Relaxed point defects in MoB (Pnma)

Each is one defect in a periodic cell, named by the atoms that it adds and removes. Nearby atoms may have rearranged, and its site needn't be the most stable one. Unless it was free, the lattice is the bulk crystal's, which may come from another functional.

One interstitial H atom (B8HMo8), relaxed in r2SCAN with the lattice free:
17
Lattice="0.0038 -3.0694 -4.5614 -0.0038 -3.0694 4.5614 -6.0011 3.0694 0.0052" pbc="T T T"
Mo -1.941 -2.314 -2.878
B -0.221 -3.845 -2.77
B -5.832 0.748 -1.922
Mo -4.083 -0.776 -1.837
Mo -1.078 -3.845 -0.586
Mo -1.159 -0.776 -0.63
B -2.826 -2.321 -0.522
B -2.826 0.769 -0.522
H -5.315 2.293 -0.415
B -3.178 -3.845 0.401
B -3.211 -0.776 0.373
Mo -4.929 -2.277 0.472
Mo -4.929 0.725 0.472
B -0.211 -3.845 1.744
Mo -1.945 -2.308 1.683
B -5.836 0.77 2.64
Mo -4.057 -0.776 2.725
